Relaxed structures from a DFT study of Mn on Ni's site in Ni (Fm-3m)

They can include metastable forms and reference structures, such as a clean host or a free molecule. Learned potentials proposed many of the starting structures, and made any amorphous part.

A periodic cell (MnNi107, net moment 77.1 μB), relaxed in RPBE:
108
Lattice="0 -10.6589 0 -10.6589 0 0 0 0 -10.6589" pbc="T T T"
Ni -7.114 -8.883 -8.887
Ni -3.553 -8.882 -8.887
Mn -0.004 -8.883 -8.888
Ni -8.876 -7.095 -8.888
Ni -5.333 -7.107 -8.888
Ni -1.792 -7.095 -8.887
Ni -7.097 -5.317 -8.888
Ni -3.57 -5.317 -8.888
Ni -0.004 -5.333 -8.888
Ni -8.887 -3.553 -8.888
Ni -5.334 -3.553 -8.889
Ni -1.781 -3.553 -8.888
Ni -7.097 -1.789 -8.889
Ni -3.57 -1.79 -8.888
Ni -0.004 -1.773 -8.888
Ni -8.876 -0.012 -8.888
Ni -5.333 0 -8.888
Ni -1.791 -0.013 -8.887
Ni -8.876 -8.884 -7.101
Ni -5.332 -8.882 -7.113
Ni -1.792 -8.883 -7.1
Ni -7.108 -7.105 -7.112
Ni -3.558 -7.106 -7.111
Ni -0.005 -7.095 -7.101
Ni -8.886 -5.328 -7.111
Ni -5.334 -5.329 -7.109
Ni -1.782 -5.328 -7.111
Ni -7.11 -3.553 -7.109
Ni -3.558 -3.554 -7.109
Ni -0.004 -3.553 -7.112
Ni -8.886 -1.778 -7.111
Ni -5.334 -1.777 -7.109
Ni -1.782 -1.778 -7.111
Ni -7.109 -0.001 -7.11
Ni -3.558 -0.001 -7.111
Ni -0.004 -0.012 -7.101
Ni -7.097 -8.883 -5.322
Ni -3.57 -8.883 -5.322
Ni -0.004 -8.883 -5.339
Ni -8.886 -7.105 -5.334
Ni -5.334 -7.103 -5.335
Ni -1.782 -7.105 -5.334
Ni -7.11 -5.33 -5.336
Ni -3.557 -5.33 -5.335
Ni -0.004 -5.316 -5.322
Ni -8.883 -3.552 -5.335
Ni -5.334 -3.553 -5.334
Ni -1.784 -3.554 -5.334
Ni -7.11 -1.776 -5.336
Ni -3.557 -1.777 -5.335
Ni -0.003 -1.79 -5.322
Ni -8.885 -0.001 -5.334
Ni -5.333 -0.003 -5.335
Ni -1.782 -0.001 -5.333
Ni -8.887 -8.882 -3.559
Ni -5.334 -8.883 -3.559
Ni -1.78 -8.882 -3.559
Ni -7.11 -7.103 -3.559
Ni -3.558 -7.103 -3.559
Ni -0.003 -7.106 -3.559
Ni -8.883 -5.329 -3.559
Ni -5.334 -5.329 -3.559
Ni -1.784 -5.33 -3.559
Ni -7.109 -3.553 -3.559
Ni -3.558 -3.553 -3.559
Ni -0.004 -3.553 -3.559
Ni -8.883 -1.777 -3.558
Ni -5.334 -1.778 -3.559
Ni -1.784 -1.777 -3.558
Ni -7.11 -0.003 -3.559
Ni -3.557 -0.003 -3.559
Ni -0.004 0 -3.558
Ni -7.097 -8.882 -1.795
Ni -3.57 -8.882 -1.795
Ni -0.004 -8.882 -1.778
Ni -8.885 -7.106 -1.783
Ni -5.333 -7.103 -1.782
Ni -1.781 -7.105 -1.784
Ni -7.11 -5.331 -1.782
Ni -3.557 -5.33 -1.782
Ni -0.004 -5.316 -1.795
Ni -8.883 -3.554 -1.783
Ni -5.334 -3.553 -1.784
Ni -1.784 -3.553 -1.783
Ni -7.11 -1.776 -1.782
Ni -3.557 -1.776 -1.782
Ni -0.004 -1.789 -1.795
Ni -8.885 -0.001 -1.783
Ni -5.333 -0.003 -1.783
Ni -1.781 -0.001 -1.783
Ni -8.876 -8.882 -0.016
Ni -5.333 -8.883 -0.005
Ni -1.79 -8.882 -0.018
Ni -7.109 -7.106 -0.007
Ni -3.558 -7.105 -0.007
Ni -0.003 -7.095 -0.017
Ni -8.885 -5.329 -0.006
Ni -5.334 -5.33 -0.009
Ni -1.782 -5.328 -0.007
Ni -7.109 -3.554 -0.009
Ni -3.558 -3.553 -0.01
Ni -0.004 -3.554 -0.006
Ni -8.886 -1.778 -0.007
Ni -5.333 -1.777 -0.01
Ni -1.782 -1.778 -0.008
Ni -7.109 -0.001 -0.007
Ni -3.558 -0.001 -0.007
Ni -0.003 -0.012 -0.017

A periodic cell (MnNi107, net moment 67.8 μB), relaxed in RPBE:
108
Lattice="0 -10.6589 0 -10.6589 0 0 0 0 -10.6589" pbc="T T T"
Ni -7.114 -8.883 -8.888
Ni -3.553 -8.883 -8.888
Mn -0.004 -8.883 -8.888
Ni -8.872 -7.092 -8.888
Ni -5.333 -7.106 -8.888
Ni -1.795 -7.092 -8.888
Ni -7.103 -5.323 -8.888
Ni -3.564 -5.323 -8.888
Ni -0.004 -5.333 -8.888
Ni -8.886 -3.553 -8.888
Ni -5.333 -3.553 -8.888
Ni -1.78 -3.553 -8.888
Ni -7.103 -1.784 -8.888
Ni -3.564 -1.784 -8.888
Ni -0.004 -1.773 -8.888
Ni -8.872 -0.015 -8.888
Ni -5.333 0 -8.888
Ni -1.795 -0.015 -8.888
Ni -8.872 -8.883 -7.097
Ni -5.333 -8.883 -7.112
Ni -1.795 -8.883 -7.097
Ni -7.107 -7.103 -7.109
Ni -3.56 -7.103 -7.109
Ni -0.004 -7.092 -7.097
Ni -8.884 -5.326 -7.109
Ni -5.333 -5.329 -7.11
Ni -1.783 -5.326 -7.109
Ni -7.109 -3.553 -7.11
Ni -3.558 -3.553 -7.11
Ni -0.004 -3.553 -7.112
Ni -8.884 -1.78 -7.109
Ni -5.333 -1.777 -7.11
Ni -1.783 -1.78 -7.109
Ni -7.107 -0.003 -7.109
Ni -3.56 -0.003 -7.109
Ni -0.004 -0.015 -7.097
Ni -7.103 -8.883 -5.328
Ni -3.564 -8.883 -5.328
Ni -0.004 -8.883 -5.339
Ni -8.884 -7.103 -5.332
Ni -5.333 -7.104 -5.335
Ni -1.783 -7.103 -5.332
Ni -7.109 -5.328 -5.334
Ni -3.558 -5.328 -5.334
Ni -0.004 -5.323 -5.328
Ni -8.885 -3.553 -5.335
Ni -5.333 -3.553 -5.334
Ni -1.782 -3.553 -5.335
Ni -7.109 -1.778 -5.334
Ni -3.558 -1.778 -5.334
Ni -0.004 -1.784 -5.328
Ni -8.884 -0.003 -5.332
Ni -5.333 -0.002 -5.335
Ni -1.783 -0.003 -5.332
Ni -8.886 -8.883 -3.559
Ni -5.333 -8.883 -3.559
Ni -1.78 -8.883 -3.559
Ni -7.109 -7.104 -3.559
Ni -3.558 -7.104 -3.559
Ni -0.004 -7.106 -3.559
Ni -8.885 -5.329 -3.559
Ni -5.333 -5.329 -3.559
Ni -1.782 -5.329 -3.559
Ni -7.109 -3.553 -3.559
Ni -3.558 -3.553 -3.559
Ni -0.004 -3.553 -3.559
Ni -8.885 -1.777 -3.559
Ni -5.334 -1.778 -3.559
Ni -1.782 -1.777 -3.559
Ni -7.109 -0.002 -3.559
Ni -3.558 -0.002 -3.559
Ni -0.004 0 -3.559
Ni -7.103 -8.883 -1.789
Ni -3.564 -8.883 -1.789
Ni -0.004 -8.883 -1.779
Ni -8.884 -7.103 -1.786
Ni -5.334 -7.104 -1.783
Ni -1.783 -7.103 -1.785
Ni -7.109 -5.328 -1.784
Ni -3.558 -5.328 -1.784
Ni -0.004 -5.323 -1.789
Ni -8.885 -3.553 -1.783
Ni -5.333 -3.553 -1.783
Ni -1.782 -3.553 -1.783
Ni -7.109 -1.778 -1.784
Ni -3.558 -1.778 -1.784
Ni -0.004 -1.784 -1.789
Ni -8.884 -0.003 -1.785
Ni -5.333 -0.002 -1.783
Ni -1.783 -0.003 -1.786
Ni -8.872 -8.883 -0.02
Ni -5.333 -8.883 -0.006
Ni -1.795 -8.883 -0.02
Ni -7.107 -7.103 -0.008
Ni -3.56 -7.103 -0.009
Ni -0.004 -7.092 -0.02
Ni -8.884 -5.326 -0.009
Ni -5.333 -5.329 -0.008
Ni -1.783 -5.326 -0.009
Ni -7.109 -3.553 -0.008
Ni -3.558 -3.553 -0.008
Ni -0.004 -3.553 -0.006
Ni -8.884 -1.78 -0.009
Ni -5.333 -1.777 -0.008
Ni -1.783 -1.78 -0.009
Ni -7.107 -0.003 -0.009
Ni -3.56 -0.003 -0.009
Ni -0.004 -0.015 -0.02

A periodic cell (MnNi107, net moment 73.3 μB), relaxed in RPBE:
108
Lattice="0 -10.6589 0 -10.6589 0 0 0 0 -10.6589" pbc="T T T"
Ni -7.11 -8.882 -8.882
Ni -3.549 -8.882 -8.882
Mn 0 -8.882 -8.882
Ni -8.872 -7.095 -8.882
Ni -5.329 -7.106 -8.882
Ni -1.787 -7.095 -8.882
Ni -7.093 -5.317 -8.882
Ni -3.566 -5.317 -8.882
Ni 0 -5.333 -8.882
Ni -8.883 -3.553 -8.882
Ni -5.329 -3.553 -8.882
Ni -1.776 -3.553 -8.882
Ni -7.093 -1.789 -8.882
Ni -3.566 -1.789 -8.882
Ni 0 -1.773 -8.882
Ni -8.872 -0.011 -8.882
Ni -5.329 0 -8.882
Ni -1.787 -0.011 -8.882
Ni -8.872 -8.882 -7.095
Ni -5.329 -8.882 -7.106
Ni -1.787 -8.882 -7.095
Ni -7.105 -7.105 -7.105
Ni -3.554 -7.105 -7.105
Ni 0 -7.095 -7.095
Ni -8.882 -5.328 -7.105
Ni -5.329 -5.329 -7.103
Ni -1.777 -5.328 -7.105
Ni -7.106 -3.553 -7.103
Ni -3.553 -3.553 -7.103
Ni 0 -3.553 -7.106
Ni -8.882 -1.778 -7.105
Ni -5.329 -1.777 -7.103
Ni -1.777 -1.778 -7.105
Ni -7.105 -0.001 -7.105
Ni -3.554 -0.001 -7.105
Ni 0 -0.011 -7.095
Ni -7.093 -8.882 -5.317
Ni -3.566 -8.882 -5.317
Ni 0 -8.882 -5.333
Ni -8.882 -7.105 -5.328
Ni -5.329 -7.103 -5.329
Ni -1.777 -7.105 -5.328
Ni -7.106 -5.33 -5.33
Ni -3.553 -5.33 -5.33
Ni 0 -5.317 -5.317
Ni -8.879 -3.553 -5.329
Ni -5.329 -3.553 -5.328
Ni -1.78 -3.553 -5.329
Ni -7.106 -1.776 -5.33
Ni -3.553 -1.776 -5.33
Ni 0 -1.789 -5.317
Ni -8.882 -0.001 -5.328
Ni -5.329 -0.003 -5.329
Ni -1.777 -0.001 -5.328
Ni -8.883 -8.882 -3.553
Ni -5.329 -8.882 -3.553
Ni -1.776 -8.882 -3.553
Ni -7.106 -7.103 -3.553
Ni -3.553 -7.103 -3.553
Ni 0 -7.106 -3.553
Ni -8.879 -5.329 -3.553
Ni -5.329 -5.328 -3.553
Ni -1.78 -5.329 -3.553
Ni -7.105 -3.553 -3.553
Ni -3.554 -3.553 -3.553
Ni 0 -3.553 -3.553
Ni -8.879 -1.777 -3.553
Ni -5.329 -1.778 -3.553
Ni -1.78 -1.777 -3.553
Ni -7.106 -0.003 -3.553
Ni -3.553 -0.003 -3.553
Ni 0 0 -3.553
Ni -7.093 -8.882 -1.789
Ni -3.566 -8.882 -1.789
Ni 0 -8.882 -1.773
Ni -8.882 -7.105 -1.778
Ni -5.329 -7.103 -1.777
Ni -1.777 -7.105 -1.778
Ni -7.106 -5.33 -1.776
Ni -3.553 -5.33 -1.776
Ni 0 -5.317 -1.789
Ni -8.879 -3.553 -1.777
Ni -5.329 -3.553 -1.778
Ni -1.78 -3.553 -1.777
Ni -7.106 -1.776 -1.776
Ni -3.553 -1.776 -1.776
Ni 0 -1.789 -1.789
Ni -8.882 -0.001 -1.778
Ni -5.329 -0.003 -1.777
Ni -1.777 -0.001 -1.778
Ni -8.872 -8.882 -0.011
Ni -5.329 -8.882 0
Ni -1.787 -8.882 -0.011
Ni -7.105 -7.105 -0.001
Ni -3.554 -7.105 -0.001
Ni 0 -7.095 -0.011
Ni -8.882 -5.328 -0.001
Ni -5.329 -5.329 -0.003
Ni -1.777 -5.328 -0.001
Ni -7.106 -3.553 -0.003
Ni -3.553 -3.553 -0.003
Ni 0 -3.553 0
Ni -8.882 -1.778 -0.001
Ni -5.329 -1.777 -0.003
Ni -1.777 -1.778 -0.001
Ni -7.105 -0.001 -0.001
Ni -3.554 -0.001 -0.001
Ni 0 -0.011 -0.011

A periodic cell (MnNi107, net moment 69.7 μB), relaxed in PBEsol:
108
Lattice="0 -10.388 0 -10.388 0 0 0 0 -10.388" pbc="T T T"
Ni -6.926 -8.657 -8.657
Ni -3.462 -8.657 -8.657
Mn 0 -8.657 -8.657
Ni -8.65 -6.919 -8.657
Ni -5.194 -6.925 -8.657
Ni -1.738 -6.919 -8.657
Ni -6.915 -5.184 -8.657
Ni -3.473 -5.184 -8.657
Ni 0 -5.195 -8.657
Ni -8.656 -3.463 -8.657
Ni -5.194 -3.463 -8.657
Ni -1.732 -3.463 -8.657
Ni -6.915 -1.742 -8.657
Ni -3.473 -1.742 -8.657
Ni 0 -1.73 -8.657
Ni -8.65 -0.007 -8.657
Ni -5.194 0 -8.657
Ni -1.738 -0.007 -8.657
Ni -8.65 -8.657 -6.919
Ni -5.194 -8.657 -6.925
Ni -1.738 -8.657 -6.919
Ni -6.925 -6.925 -6.925
Ni -3.463 -6.925 -6.925
Ni 0 -6.919 -6.919
Ni -8.657 -5.194 -6.925
Ni -5.194 -5.194 -6.923
Ni -1.731 -5.194 -6.925
Ni -6.925 -3.463 -6.923
Ni -3.463 -3.463 -6.923
Ni 0 -3.463 -6.925
Ni -8.657 -1.732 -6.925
Ni -5.194 -1.731 -6.923
Ni -1.731 -1.732 -6.925
Ni -6.925 0 -6.925
Ni -3.463 0 -6.925
Ni 0 -0.007 -6.919
Ni -6.915 -8.657 -5.184
Ni -3.473 -8.657 -5.184
Ni 0 -8.657 -5.195
Ni -8.657 -6.925 -5.194
Ni -5.194 -6.923 -5.194
Ni -1.731 -6.925 -5.194
Ni -6.926 -5.194 -5.194
Ni -3.462 -5.194 -5.194
Ni 0 -5.184 -5.184
Ni -8.654 -3.463 -5.194
Ni -5.194 -3.463 -5.193
Ni -1.734 -3.463 -5.194
Ni -6.926 -1.731 -5.194
Ni -3.462 -1.731 -5.194
Ni 0 -1.742 -5.184
Ni -8.657 0 -5.194
Ni -5.194 -0.002 -5.194
Ni -1.731 0 -5.194
Ni -8.656 -8.657 -3.463
Ni -5.194 -8.657 -3.463
Ni -1.732 -8.657 -3.463
Ni -6.925 -6.923 -3.463
Ni -3.463 -6.923 -3.463
Ni 0 -6.925 -3.463
Ni -8.654 -5.194 -3.463
Ni -5.194 -5.193 -3.463
Ni -1.734 -5.194 -3.463
Ni -6.924 -3.463 -3.463
Ni -3.464 -3.463 -3.463
Ni 0 -3.463 -3.463
Ni -8.654 -1.731 -3.463
Ni -5.194 -1.732 -3.463
Ni -1.734 -1.731 -3.463
Ni -6.925 -0.002 -3.463
Ni -3.463 -0.002 -3.463
Ni 0 0 -3.463
Ni -6.915 -8.657 -1.742
Ni -3.473 -8.657 -1.742
Ni 0 -8.657 -1.73
Ni -8.657 -6.925 -1.732
Ni -5.194 -6.923 -1.731
Ni -1.731 -6.925 -1.732
Ni -6.926 -5.194 -1.731
Ni -3.462 -5.194 -1.731
Ni 0 -5.184 -1.742
Ni -8.654 -3.463 -1.731
Ni -5.194 -3.463 -1.732
Ni -1.734 -3.463 -1.731
Ni -6.926 -1.731 -1.731
Ni -3.462 -1.731 -1.731
Ni 0 -1.742 -1.742
Ni -8.657 0 -1.732
Ni -5.194 -0.002 -1.731
Ni -1.731 0 -1.732
Ni -8.65 -8.657 -0.007
Ni -5.194 -8.657 0
Ni -1.738 -8.657 -0.007
Ni -6.925 -6.925 0
Ni -3.463 -6.925 0
Ni 0 -6.919 -0.007
Ni -8.657 -5.194 0
Ni -5.194 -5.194 -0.002
Ni -1.731 -5.194 0
Ni -6.925 -3.463 -0.002
Ni -3.463 -3.463 -0.002
Ni 0 -3.463 0
Ni -8.657 -1.732 0
Ni -5.194 -1.731 -0.002
Ni -1.731 -1.732 0
Ni -6.925 0 0
Ni -3.463 0 0
Ni 0 -0.007 -0.007
